Relaxed point defects in PbZrO3 (Amm2)

Each is one defect in a periodic cell, named by the atoms that it adds and removes. Nearby atoms may have rearranged, and its site needn't be the most stable one. Unless it was free, the lattice is the bulk crystal's, which may come from another functional.

O in place of one Pb atom (O37Pb11Zr12, charge -2), loosely relaxed in r2SCAN:
60
Lattice="-4.1339 -8.8413 -3.0119 4.1339 -8.8413 3.0119 -4.1339 -2.9471 9.0357" pbc="T T T"
Zr -2.106 -8.872 -0.484
O -4.076 -9.181 -0.241
O -2.037 -4.601 0.79
O -1.233 -16.268 0.904
O -2.099 -13.193 0.866
O -1.664 -10.355 1
O -1.879 -7.429 1.019
O -4.104 -11.625 2.27
O 0.032 -5.787 2.252
O 0.044 -12.129 2.364
Zr -2.053 -11.839 2.543
Pb -0.405 -8.852 2.53
Zr 2.129 -5.89 2.546
Zr 2.107 -11.718 2.618
Zr -2.003 -5.873 2.597
Pb 0.18 -14.576 2.885
Pb -4.335 -8.901 2.876
Pb -0.133 -2.894 2.936
O -2.055 -16.155 3.87
O -2.203 -13.366 3.903
O -1.922 -10.253 3.856
O -6.117 -10.23 3.881
O -1.897 -7.459 3.902
O -1.923 -4.325 3.904
O 1.416 -7.364 3.995
O 1.964 -10.42 4.097
O 0.056 -14.72 5.3
O -4.119 -8.799 5.288
O -4.113 -14.991 5.357
Zr 2.162 -8.817 5.507
Zr -1.992 -14.714 5.558
O 0.017 -9.014 5.648
Zr -6.221 -8.95 5.63
Zr -2.012 -8.89 5.576
Zr -2.079 -3.012 5.66
Pb -4.009 -17.465 5.857
Pb 0.175 -11.458 5.897
Pb -3.959 -11.853 6.048
Pb -4.136 -6.211 5.953
Pb 0.018 -5.979 5.974
O -1.961 -16.359 6.777
O -2.104 -10.483 6.875
O 2.032 -10.423 6.922
O -2.152 -7.319 6.878
O -5.961 -13.288 7.044
O -2.238 -13.27 6.966
O -1.855 -4.527 6.955
O -6.218 -10.303 7.086
O -4.07 -17.433 8.236
O -4.12 -5.897 8.316
O 0.02 -11.848 8.366
O -4.079 -11.699 8.357
Zr -2.015 -11.807 8.683
Zr -2.077 -5.848 8.654
Pb -4.069 -14.697 8.923
Pb -4.04 -8.919 8.955
O -1.929 -16.121 9.826
O -2.116 -10.243 9.948
O -2.071 -7.485 9.879
O -2.26 -13.349 9.99

O in place of one Pb atom (O37Pb11Zr12, charge -4), loosely relaxed in r2SCAN:
60
Lattice="-4.1339 -8.8413 -3.0119 4.1339 -8.8413 3.0119 -4.1339 -2.9471 9.0357" pbc="T T T"
Zr -2.372 -8.789 -0.575
O -4.115 -9.569 0.312
O -2.08 -7.25 0.79
O -2.092 -13.286 0.928
O -1.852 -10.481 0.865
O -2.079 -4.457 0.907
O 0.007 -16.672 1.704
O -4.152 -11.778 2.246
O -0.012 -5.872 2.237
Zr -1.704 -17.63 2.435
O 0.011 -11.811 2.447
Zr 2.112 -5.918 2.53
Zr -2.045 -11.77 2.56
Zr 2.101 -11.744 2.587
Zr -2.059 -5.871 2.565
Pb -3.881 -14.854 2.836
Pb 0.115 -14.608 2.818
Pb -4.163 -8.934 2.818
Pb 0.067 -2.981 2.928
Pb 0.067 -8.727 2.951
O -2.128 -16.156 3.825
O -2.172 -13.374 3.87
O -6.026 -10.216 3.858
O -2.288 -10.249 3.892
O -1.906 -7.451 3.855
O 1.648 -7.369 3.927
O -2.104 -4.345 3.895
O 2.104 -10.286 3.992
O -4.143 -14.871 5.31
O -0.002 -14.827 5.35
O -0.022 -9.019 5.339
O -4.145 -8.543 5.302
Zr -2.029 -14.678 5.584
Zr -6.22 -8.864 5.602
Zr -2.061 -8.846 5.559
Zr -2.098 -2.971 5.618
Pb -4.002 -17.471 5.855
Pb 0.239 -11.491 5.876
Pb -4.04 -6.075 5.928
Pb -4.134 -11.76 6.016
O -2.173 -16.316 6.819
O -2.085 -7.282 6.84
O -2.263 -10.39 6.905
O 1.844 -10.387 6.916
O -5.773 -10.338 6.9
O -2.108 -4.505 6.919
O -6.229 -13.266 6.993
O -2.15 -13.241 6.954
O -4.131 -17.735 8.247
O -4.133 -6.048 8.271
O -4.182 -11.933 8.364
O -0.038 -11.768 8.359
Zr -2.061 -11.807 8.62
Zr -2.079 -5.854 8.598
Pb -4.185 -14.408 8.899
Pb -4.148 -8.974 8.905
O -2.176 -13.358 9.933
O -2.248 -10.284 9.931
O -2.036 -7.475 9.87
O -2.125 -16.2 9.961

O in place of one Pb atom (O37Pb11Zr12, charge -1, atomic moments summing to 0.9 μB), loosely relaxed in r2SCAN:
60
Lattice="-4.1339 -8.8413 -3.0119 4.1339 -8.8413 3.0119 -4.1339 -2.9471 9.0357" pbc="T T T"
Zr -2.114 -8.877 -0.504
O -4.07 -9.209 -0.204
O -2.111 -13.156 0.835
O -2.055 -4.613 0.766
O -1.251 -16.225 0.935
O -1.635 -10.319 1.033
O -1.852 -7.43 1.014
O 0.018 -5.745 2.234
O -4.104 -11.615 2.257
O 0.046 -12.12 2.383
Zr 2.126 -5.769 2.413
Zr -2.059 -11.842 2.547
Pb -0.424 -8.882 2.494
Zr 2.118 -11.696 2.626
Zr -2.01 -5.883 2.607
Pb 0.19 -14.521 2.882
Pb -4.277 -8.92 2.895
Pb -0.089 -2.967 2.92
O -2.062 -16.206 3.918
O -2.187 -13.378 3.892
O -1.932 -10.267 3.872
O -6.123 -10.229 3.878
O -1.923 -7.463 3.9
O -1.929 -4.335 3.91
O 1.518 -7.356 3.992
O 1.991 -10.403 4.102
O -4.112 -14.982 5.348
O 0.059 -14.694 5.277
O -4.123 -8.805 5.322
Zr -1.987 -14.725 5.566
Zr -6.227 -8.951 5.623
Zr -2.006 -8.887 5.58
Zr 2.159 -8.92 5.628
O 0.015 -9.029 5.668
Zr -2.076 -3.011 5.661
Pb -3.944 -17.478 5.815
Pb 0.101 -11.521 5.915
Pb -4.145 -6.226 5.923
Pb -3.938 -11.852 6.038
Pb -0.017 -5.987 6.008
O -1.949 -16.35 6.797
O -2.087 -10.488 6.881
O -2.133 -7.292 6.855
O -1.808 -4.532 6.948
O -5.979 -13.289 7.044
O -2.224 -13.269 6.968
O 1.989 -10.44 6.964
O -6.254 -10.291 7.103
O -4.068 -17.424 8.212
O -4.119 -5.881 8.293
O 0.021 -11.877 8.381
O -4.082 -11.679 8.354
Zr -2.088 -5.816 8.63
Zr -2.009 -11.793 8.695
Pb -4.021 -14.697 8.92
Pb -4.152 -8.967 8.911
O -1.957 -16.118 9.824
O -2.09 -7.466 9.848
O -2.295 -13.337 10.004
O -2.118 -10.245 9.965

O in place of one Pb atom (O37Pb11Zr12, charge -3, atomic moments summing to 0.9 μB), loosely relaxed in r2SCAN:
60
Lattice="-4.1339 -8.8413 -3.0119 4.1339 -8.8413 3.0119 -4.1339 -2.9471 9.0357" pbc="T T T"
Zr -2.098 -8.847 -0.448
O -4.071 -9.208 -0.3
O -2.015 -13.29 0.915
O -1.809 -10.458 0.916
O -2.076 -4.522 0.892
O -0.957 -16.228 1.005
O -1.943 -7.437 1.018
O 0.055 -5.844 2.214
O 0.054 -12.054 2.306
O -4.087 -11.727 2.305
Zr -2.057 -11.803 2.545
Zr 2.101 -11.74 2.608
Pb -0.288 -8.738 2.624
Zr -2.008 -5.848 2.573
Zr 2.146 -6.047 2.7
Pb -4.426 -8.743 2.767
Pb -0.013 -14.576 2.908
Pb -0.115 -2.782 2.932
O -1.897 -16.214 3.918
O -2.01 -13.397 3.874
O -1.874 -10.289 3.907
O -6.093 -10.217 3.873
O -1.801 -7.455 3.911
O 1.943 -10.366 4.031
O -1.912 -4.44 4.009
O 1.135 -7.375 4.053
O -4.115 -14.951 5.309
O -4.119 -8.715 5.253
O 0.05 -14.815 5.423
Zr 2.171 -8.718 5.401
Zr -2.038 -14.684 5.562
Zr -6.228 -8.961 5.613
Zr -2.032 -8.903 5.563
Zr -2.083 -2.973 5.636
O 0.027 -9.078 5.731
Pb 0.209 -11.425 5.848
Pb -0.175 -5.922 5.836
Pb -4.165 -17.431 5.889
Pb -4.213 -6.212 5.91
Pb -4.064 -11.818 6.081
O -2.015 -16.324 6.814
O -2.09 -7.267 6.811
O -2.206 -13.24 6.946
O 2.123 -10.504 6.858
O -2.213 -10.401 6.94
O -5.965 -13.295 7.027
O -6.089 -10.389 7.002
O -1.915 -4.475 6.974
O -4.079 -17.455 8.244
O 0.026 -11.774 8.315
O -4.111 -5.976 8.337
O -4.087 -11.808 8.42
Zr -2.081 -5.825 8.633
Zr -2.008 -11.826 8.665
Pb -4.141 -14.735 8.925
Pb -3.939 -8.834 8.966
O -2.035 -7.516 9.812
O -1.934 -16.175 9.854
O -2.133 -13.396 9.942
O -2.083 -10.282 9.971

O in place of one Pb atom (O37Pb11Zr12, charge +1, atomic moments summing to 0.9 μB), loosely relaxed in r2SCAN:
60
Lattice="-4.1339 -8.8413 -3.0119 4.1339 -8.8413 3.0119 -4.1339 -2.9471 9.0357" pbc="T T T"
Zr -2.207 -8.846 -0.468
O -4.185 -9.113 -0.358
O -2.075 -7.272 0.906
O -2.221 -13.242 0.959
O -1.785 -10.341 0.971
O -1.971 -4.413 0.966
O -4.132 -11.541 2.315
Zr 2.115 -11.915 2.429
O 0.021 -6.107 2.359
Zr 2.058 -5.731 2.439
O 0.018 -12.013 2.466
Zr -2.07 -11.823 2.629
Zr -2.046 -5.831 2.631
Pb -0.447 -8.815 2.729
Pb 0.011 -14.587 3.039
Pb -4.197 -8.858 3
Pb -0.05 -2.954 3.017
O 2.737 -8.847 3.057
O 2.274 -9.943 3.747
O 2.432 -7.728 3.79
O -2.139 -7.493 3.843
O -6.244 -10.178 3.89
O -1.97 -10.242 3.93
O -1.971 -16.108 3.975
O -2.21 -13.343 3.96
O -1.839 -4.4 4.031
O 0.065 -8.725 5.272
O -4.138 -14.991 5.399
O 0.002 -14.534 5.379
O -4.101 -8.914 5.374
Zr -6.254 -8.941 5.622
Zr -2.017 -8.859 5.636
Zr -2.101 -14.724 5.696
Zr -2.085 -2.974 5.696
Zr 2.047 -8.853 5.86
Pb -4.087 -6.113 5.876
Pb -4.128 -17.605 5.964
Pb -0.142 -11.807 6.017
Pb -0.046 -5.868 6.015
Pb -4.15 -11.785 6.05
O 1.862 -10.48 6.942
O -2.122 -7.229 6.858
O -1.897 -16.263 6.974
O -2.225 -13.147 6.97
O -6.15 -10.352 7.034
O -1.86 -10.384 6.963
O -6.022 -7.352 6.955
O -1.74 -4.453 7.022
O -5.891 -13.244 7.065
O -4.111 -5.74 8.248
O -4.125 -17.469 8.342
O 0.015 -12.06 8.396
O -4.096 -11.564 8.441
Zr -2.111 -5.795 8.641
Zr -2.033 -11.798 8.736
Pb -4.223 -14.525 8.883
Pb -4.27 -9.115 8.883
O -1.944 -10.159 9.909
O -2.341 -13.374 9.961
O -2.16 -7.358 9.985

Zr in place of one O atom (O35Pb12Zr13, charge +2), loosely relaxed in r2SCAN:
60
Lattice="-4.1339 -8.8413 -3.0119 4.1339 -8.8413 3.0119 -4.1339 -2.9471 9.0357" pbc="T T T"
Zr -2.086 -6.07 -0.665
O -4.17 -9.275 -0.379
Zr -2.075 -9.136 -0.334
O -2.037 -10.713 0.835
O -2.077 -4.57 0.826
O -2.055 -7.408 0.866
O -1.985 -13.412 1.101
O -4.135 -11.793 2.286
O 0.02 -11.791 2.308
O 0.017 -5.862 2.507
Pb -0.751 -14.739 2.568
Zr 2.057 -5.909 2.55
Zr -2.039 -5.804 2.608
Zr -2.066 -11.738 2.68
Zr 2.082 -11.661 2.699
Pb -3.976 -8.458 2.746
Pb 0.047 -8.745 3.002
Pb 0.024 -3.056 2.957
O -2.069 -16.061 3.797
O -2.101 -4.223 3.837
O -2.05 -13.351 3.925
O -1.886 -10.168 3.889
O -2.033 -7.4 3.894
O 2.247 -7.425 3.98
O 1.821 -10.31 4.103
O -6.164 -10.508 4.244
O -4.097 -8.747 5.143
O -4.145 -14.932 5.331
Zr -6.181 -8.741 5.259
O -0.012 -8.614 5.387
O -0.003 -14.87 5.489
Zr -2.06 -8.854 5.544
Zr -2.073 -14.585 5.606
Zr 2.082 -8.965 5.692
Zr -2.037 -2.924 5.691
Pb -0.093 -6.011 5.906
Pb -4.087 -5.737 5.971
Pb 0.049 -11.803 6.083
Pb -4.351 -11.353 6.119
O -2.08 -16.394 6.668
O -2.047 -4.678 6.803
O -6.157 -13.052 6.886
O -1.958 -13.22 7.02
O -2.177 -10.304 7.07
O -2.14 -7.445 7.074
O 1.775 -10.298 7.172
O -4.135 -17.657 8.174
O -4.128 -5.923 8.403
O 0.012 -11.989 8.471
O -4.109 -12.188 8.608
Pb -3.418 -8.761 8.605
Zr -2.08 -5.743 8.621
Zr -2.063 -11.882 8.699
Pb -0.011 -8.572 8.748
Pb -4.069 -14.673 9.014
Pb -3.892 -20.147 9.089
O -2.018 -13.51 9.949
O -2.161 -10.221 9.908
O -2.072 -7.413 9.917
O -2.048 -16.397 9.997

Zr in place of one O atom (O35Pb12Zr13, charge +3, atomic moments summing to 0.6 μB), loosely relaxed in r2SCAN:
60
Lattice="-4.1339 -8.8413 -3.0119 4.1339 -8.8413 3.0119 -4.1339 -2.9471 9.0357" pbc="T T T"
Zr -2.125 -6.005 -0.611
O -4.137 -9.107 -0.464
Zr -2.068 -9.144 -0.309
O -2.057 -4.555 0.841
O -2.032 -10.69 0.871
O -2.054 -7.391 0.873
O -1.991 -13.389 1.072
O -4.13 -11.819 2.312
O 0.018 -11.816 2.319
O 0.019 -5.865 2.521
Zr 2.07 -5.925 2.544
Pb -0.81 -14.741 2.57
Zr -2.041 -5.834 2.634
Zr -2.066 -11.735 2.694
Zr 2.083 -11.633 2.681
Pb -3.987 -8.468 2.758
Pb 0.049 -8.745 3.011
Pb 0.037 -3.149 2.988
O -2.085 -16.067 3.807
O -2.078 -4.236 3.838
O -2.062 -13.365 3.912
O -1.905 -10.183 3.917
O -2.064 -7.407 3.92
O 2.269 -7.43 3.966
O 1.835 -10.283 4.08
O -6.194 -10.48 4.197
O -4.104 -8.785 5.195
O -4.148 -14.916 5.346
Zr -6.16 -8.743 5.26
O -0.005 -8.621 5.379
O -0.001 -14.86 5.486
Zr -2.071 -14.59 5.601
Zr -2.054 -8.861 5.552
Pb -4.116 -17.421 5.747
Zr 2.092 -8.96 5.684
Zr -2.038 -2.925 5.676
Pb -0.114 -6.003 5.925
Pb -8.008 -11.368 6.034
Pb -4.067 -5.752 5.977
Pb 0.074 -11.822 6.053
Pb -4.323 -11.433 6.119
O -2.068 -16.378 6.685
O -2.053 -4.667 6.822
O -6.159 -13.075 6.907
O -2.012 -13.17 6.966
O -2.201 -10.303 7.064
O 1.817 -10.314 7.143
O -2.135 -7.443 7.083
O -4.112 -17.651 8.24
O 0.006 -11.998 8.437
O -4.136 -5.897 8.393
O -4.131 -12.069 8.522
Pb -3.403 -8.79 8.596
Zr -2.083 -5.762 8.636
Zr -2.064 -11.883 8.673
Pb -4.089 -14.728 9.03
O -2.062 -13.495 9.933
O -2.125 -10.224 9.903
O -2.074 -7.434 9.916
O -2.056 -16.386 10.004

Zr in place of one O atom (O35Pb12Zr13, charge +1, atomic moments summing to 0.7 μB), loosely relaxed in r2SCAN:
60
Lattice="-4.1339 -8.8413 -3.0119 4.1339 -8.8413 3.0119 -4.1339 -2.9471 9.0357" pbc="T T T"
Zr -2.065 -6.044 -0.627
O -4.171 -9.248 -0.379
Zr -2.082 -9.11 -0.347
O -2.02 -10.667 0.844
O -2.087 -4.566 0.841
O -2.063 -7.414 0.883
O -2.022 -13.344 1.039
O -4.131 -11.771 2.285
O 0.023 -11.826 2.302
Pb -0.797 -14.785 2.532
O 0.001 -5.885 2.539
Zr 2.049 -5.875 2.506
Zr -2.051 -5.808 2.619
Zr -2.06 -11.755 2.682
Zr 2.076 -11.658 2.686
Pb -4.008 -8.468 2.731
Pb 0.075 -8.688 2.952
Pb 0.076 -3.108 2.97
O -2.031 -7.435 3.846
O -2.107 -16.141 3.892
O -1.883 -10.173 3.868
O -2.108 -4.261 3.88
O -2.083 -13.313 3.981
O 2.24 -7.412 3.986
O 1.836 -10.3 4.081
O -6.148 -10.492 4.233
O -4.085 -8.732 5.149
Zr -6.18 -8.749 5.295
O 0.004 -8.618 5.345
O -4.157 -14.937 5.37
O -0.007 -14.893 5.494
Zr -2.042 -8.863 5.495
Zr -2.076 -14.591 5.608
Zr 2.079 -8.979 5.695
Zr -2.032 -2.924 5.693
Pb -0.138 -6.042 5.932
Pb -4.057 -5.751 5.966
Pb 0.017 -11.801 6.098
Pb -4.359 -11.359 6.11
O -2.087 -16.373 6.729
O -2.049 -4.636 6.838
O -6.169 -13.024 6.87
O -2.057 -7.355 6.945
O -1.922 -13.25 7.045
O -2.111 -10.34 7.016
O 1.759 -10.325 7.154
O -4.137 -17.673 8.169
O -4.125 -5.951 8.384
O 0.013 -11.973 8.488
Pb -3.357 -8.798 8.515
O -4.104 -12.191 8.571
Zr -2.092 -5.745 8.65
Zr -2.062 -11.899 8.711
Pb 0.017 -8.553 8.712
Pb -4.111 -14.695 8.995
Pb -3.913 -20.133 9.074
O -2.049 -16.383 10.008
O -2.018 -13.514 9.954
O -2.195 -10.299 9.99
O -2.076 -7.29 10.057

Zr in place of one Pb atom (O36Pb11Zr13, charge +2), loosely relaxed in r2SCAN:
60
Lattice="-4.1339 -8.8413 -3.0119 4.1339 -8.8413 3.0119 -4.1339 -2.9471 9.0357" pbc="T T T"
O -4.158 -8.459 -0.571
Zr -2.014 -8.83 -0.362
Zr -0.028 -17.322 0.419
O -1.686 -13.262 0.949
O -2.278 -10.405 0.876
O -1.854 -7.294 0.922
O -2.187 -4.436 0.935
O -4.111 -12.045 2.319
O 0.057 -11.453 2.431
O 0.038 -5.717 2.4
Zr -2.038 -11.83 2.573
Zr 2.156 -11.705 2.626
Zr -2.074 -5.904 2.649
Zr 2.076 -5.878 2.599
Pb 0.085 -14.547 2.946
Pb -4.095 -8.99 2.913
Pb -0.112 -8.869 2.905
Pb -0.065 -2.912 2.919
O 2.65 -10.101 3.819
O -5.895 -10.242 3.89
O -2.264 -10.228 3.873
O 2.184 -7.544 3.871
O -2.237 -4.346 3.927
O -1.81 -1.558 3.891
O -2.407 -16.176 4.018
O -1.893 -13.308 3.969
O -1.904 -7.446 3.963
O 0.025 -9.107 5.241
O -0.02 -14.932 5.387
O -4.184 -14.34 5.398
O -4.155 -8.666 5.446
Zr -2.094 -14.79 5.64
Zr -6.21 -8.863 5.585
Zr -2.072 -8.807 5.643
Zr -2.068 -2.941 5.62
Zr 1.993 -8.819 5.713
Pb -3.934 -11.803 5.833
Pb -0.084 -11.915 5.932
Pb -4.125 -5.829 5.907
Pb -0.121 -5.842 6.007
O -6.806 -13.014 6.798
O -1.912 -13.18 6.91
O -6.391 -10.453 6.917
O -2.148 -10.437 6.87
O -2.248 -4.57 6.872
O -2.478 -16.262 7.048
O -1.775 -7.345 7.023
O -4.158 -11.97 8.247
O -4.143 -18.394 8.341
O -4.113 -6.28 8.268
O 0.004 -11.569 8.367
Zr -2.064 -11.766 8.629
Zr -2.125 -5.813 8.676
Pb -0.134 -8.814 8.881
Pb -4.008 -14.785 8.968
Pb -4.168 -8.848 8.975
O -1.864 -13.367 9.896
O -2.274 -10.167 9.857
O -2.358 -16.192 9.976
O -1.784 -7.375 10.027

Pb in place of one O atom (O35Pb13Zr12, charge +2), loosely relaxed in r2SCAN:
60
Lattice="-4.1339 -8.8413 -3.0119 4.1339 -8.8413 3.0119 -4.1339 -2.9471 9.0357" pbc="T T T"
Pb -4.079 -8.712 -1.904
Zr -1.774 -8.86 -0.168
O -2.27 -13.175 0.914
O -1.899 -4.512 0.945
O -1.802 -10.35 1.129
O -2.303 -7.362 1.055
O 0.021 -6.144 2.348
O 0.012 -12.11 2.41
O -4.091 -11.649 2.449
Zr -2.078 -11.817 2.666
Zr 2.043 -11.748 2.711
Zr 2.062 -5.964 2.7
Zr -2.042 -5.927 2.658
Pb -4.261 -8.763 2.852
Pb 0.06 -3.103 2.93
Pb -0.112 -8.951 3.006
Pb 0.039 -14.663 3.059
O -2.188 -13.412 3.948
O -6.423 -10.232 3.94
O -2.225 -7.457 3.971
O -1.757 -4.357 3.977
O -1.721 -1.435 3.961
O -1.737 -16.225 4.127
O -1.808 -10.319 4.07
O 1.824 -10.238 4.088
O 2.187 -7.376 4.175
O -4.216 -8.936 5.348
O -4.154 -14.929 5.409
O 0.017 -14.423 5.455
Zr -2.028 -2.833 5.453
O -0.114 -8.609 5.601
Zr -2.107 -14.767 5.653
Pb -0.174 -11.886 5.663
Zr -6.279 -8.938 5.667
Zr -2.172 -8.834 5.693
Zr 1.812 -8.768 5.8
Pb -4.28 -6.284 5.785
Pb -4.182 -11.818 5.952
Pb -0.177 -5.697 5.991
O -2.187 -13.129 6.907
O -2.247 -10.34 6.99
O -2.338 -7.251 7.005
O -1.873 -16.227 7.051
O -6.027 -13.197 7.133
O -6.237 -10.363 7.127
O -1.812 -4.361 7.05
O 0.064 -11.486 7.878
O -4.157 -17.412 8.441
Zr -1.984 -11.766 8.533
O -4.025 -11.56 8.521
O -4.15 -5.659 8.464
Zr -2.061 -5.883 8.737
Pb -4.009 -14.837 9.038
Pb -0.098 -8.867 9.012
Pb -4.064 -8.749 8.965
O -1.915 -16.133 9.96
O -2.295 -13.317 10.018
O -1.782 -10.256 9.974
O -2.249 -7.465 9.987
Pb 0.056 -12.341 10.512

Pb in place of one O atom (O35Pb13Zr12, charge +4), loosely relaxed in r2SCAN:
60
Lattice="-4.1339 -8.8413 -3.0119 4.1339 -8.8413 3.0119 -4.1339 -2.9471 9.0357" pbc="T T T"
O -4.062 -8.658 -0.576
Zr -2.048 -8.991 -0.166
Pb -0.075 -5.993 -0.027
O -2.126 -13.074 0.847
O -2.094 -7.16 0.807
O -1.878 -4.412 1.118
O -2.026 -10.165 1.338
O 0.02 -11.888 2.354
O -4.118 -11.64 2.356
O 0.001 -6.011 2.394
Pb 3.264 -8.961 2.501
Zr -2.006 -11.875 2.575
Zr -2.094 -5.917 2.649
Zr 2.079 -5.859 2.632
Zr 2.065 -11.925 2.693
Pb 0.033 -14.98 2.903
Pb -3.917 -9.05 2.886
Pb -0.085 -3.131 2.874
Pb -0.128 -8.789 3.044
O -6.25 -10.072 3.836
O -2.015 -16.031 3.86
O 2.006 -10.219 3.928
O -2.121 -7.588 3.851
O 2.068 -7.487 3.87
O -2.29 -13.232 4.045
O -2.012 -4.376 4.015
O -2.092 -10.352 4.102
O -6.164 -13.006 4.254
O 0.012 -14.637 5.27
O -4.133 -14.904 5.38
O 0.006 -8.646 5.422
Zr -6.13 -8.518 5.411
Pb -3.382 -11.675 5.526
O -4.133 -8.96 5.455
Zr -2.049 -14.72 5.56
Zr 2.128 -8.823 5.632
Zr -2.034 -2.886 5.565
Zr -2.077 -8.699 5.709
Pb -6.31 -11.512 5.859
Pb 0.148 -11.783 5.968
Pb 0.027 -6.004 6.009
Pb -4.137 -5.711 6.032
O -2.083 -13.075 6.865
O 2.005 -10.408 6.891
O -2.112 -7.058 6.869
O -1.963 -10.3 6.994
O -1.92 -15.936 7.152
O -6.16 -13.368 7.237
O -4.091 -17.505 8.407
O 0.006 -11.82 8.39
O -4.205 -11.531 8.426
O -4.131 -5.768 8.383
Zr -2.177 -11.787 8.535
Zr -2.056 -5.966 8.742
Pb -0.149 -9.022 8.916
Pb -4.047 -14.855 8.985
O -2.173 -7.564 9.926
O -2.055 -13.289 9.984
O -1.894 -10.319 10.016
O -2.033 -16.177 10.056

Pb in place of one O atom (O35Pb13Zr12, charge +3, atomic moments summing to 0.6 μB), loosely relaxed in r2SCAN:
60
Lattice="-4.1339 -8.8413 -3.0119 4.1339 -8.8413 3.0119 -4.1339 -2.9471 9.0357" pbc="T T T"
O -4.056 -8.692 -0.566
Zr -2.032 -8.969 -0.138
O -2.119 -7.163 0.84
O -2.16 -13.069 0.867
O -1.808 -4.435 1.064
O -1.96 -10.171 1.349
O -4.13 -11.601 2.347
O 0.026 -11.926 2.382
O 0.008 -6.089 2.361
Pb 3.225 -8.952 2.478
Zr -2.009 -11.866 2.582
Zr -2.092 -5.89 2.623
Zr 2.06 -5.826 2.646
Zr 2.073 -11.902 2.691
Pb 0.049 -15.011 2.872
Pb -3.95 -9.049 2.931
Pb -0.125 -3.023 2.897
Pb -0.125 -8.712 3.022
O -1.959 -16.034 3.868
O -6.246 -10.132 3.9
O -2.082 -7.549 3.863
O 2.073 -7.457 3.888
O -1.954 -4.317 3.927
O -2.372 -13.227 4.041
O 2.041 -10.252 3.968
O -2.138 -10.376 4.105
O 0.017 -14.564 5.288
O -4.149 -14.891 5.381
O -4.131 -8.908 5.394
O 0.007 -8.715 5.406
Zr -2.04 -14.726 5.544
Pb -3.454 -11.722 5.522
Zr -6.134 -8.495 5.466
Zr 2.109 -8.804 5.63
Zr -2.047 -2.891 5.597
Zr -2.064 -8.74 5.698
Pb -6.394 -11.453 5.943
Pb 0.16 -11.738 5.96
Pb -0.09 -5.899 6.038
Pb -3.997 -5.71 6.053
O -2.158 -13.111 6.877
O 2.012 -10.4 6.892
O -1.989 -4.472 6.94
O -2.032 -16.065 7.023
O -1.989 -10.347 6.963
O -2.118 -7.209 6.97
O -6.084 -13.395 7.323
O -4.105 -17.517 8.424
O 0.013 -11.866 8.359
O -4.111 -5.731 8.388
Zr -2.153 -11.784 8.52
O -4.172 -11.553 8.518
Zr -2.056 -5.918 8.77
Pb -4.046 -14.762 8.985
Pb -4.184 -8.925 8.986
Pb -0.13 -8.905 8.977
O -2.151 -7.551 9.922
O -2.073 -13.293 9.98
O -1.87 -10.292 9.986
O -2.003 -16.133 10.051

Pb in place of one O atom (O35Pb13Zr12, charge +1, atomic moments summing to 0.7 μB), loosely relaxed in r2SCAN:
60
Lattice="-4.1339 -8.8413 -3.0119 4.1339 -8.8413 3.0119 -4.1339 -2.9471 9.0357" pbc="T T T"
Zr -1.865 -8.885 -0.243
O -2.076 -13.19 0.844
O -1.895 -4.511 0.937
O -2.257 -10.392 1.005
O -5.793 -10.319 1.03
O -2.28 -7.368 1.032
Pb -0.028 -16.634 1.175
O 0.069 -6.145 2.251
O 0.006 -11.919 2.359
O -4.087 -11.906 2.477
Zr 2.136 -5.957 2.618
Zr -2.08 -11.744 2.673
Zr 2.053 -11.7 2.718
Zr -2.004 -5.944 2.653
Pb -4.375 -8.769 2.752
Pb -0.008 -8.719 2.94
Pb 0.094 -3.028 2.947
Pb 0.017 -14.417 3.148
O -6.292 -10.242 3.939
O -2.044 -13.372 3.968
O -1.905 -7.44 4.018
O -1.777 -4.398 3.976
O -1.744 -16.275 4.116
O -1.942 -10.319 4.078
O 1.839 -10.308 4.147
O 1.692 -7.467 4.082
O -4.135 -14.996 5.369
O -4.211 -8.773 5.365
Zr -2.018 -2.94 5.515
Zr -2.126 -14.773 5.631
O 0.055 -14.481 5.582
Zr -6.3 -8.894 5.623
Zr -2.18 -8.881 5.657
Pb -0.253 -11.948 5.812
Pb -4.328 -11.811 5.827
O -0.106 -8.868 5.83
Zr 1.829 -8.895 5.77
Pb -4.306 -6.269 5.785
Pb -0.235 -5.82 5.896
O -2.183 -13.167 6.946
O -2.256 -7.237 6.935
O -1.841 -16.221 7.012
O -5.859 -10.418 7.041
O -2.305 -10.376 7.048
O -1.844 -4.429 7.035
O -5.91 -13.25 7.056
O -4.125 -17.103 8.122
O 0.052 -11.785 8.129
O -4.128 -5.752 8.501
Zr -2.082 -11.781 8.57
Zr -2.068 -5.932 8.7
O -4.064 -11.711 8.895
Pb -0.136 -8.831 8.875
Pb -4.197 -8.73 8.903
Pb -4.124 -14.881 8.951
O -2.019 -16.131 9.949
O -2.246 -7.56 9.885
O -1.651 -10.345 10.028
O -1.967 -13.269 10.084
Pb 0.051 -12.24 10.815
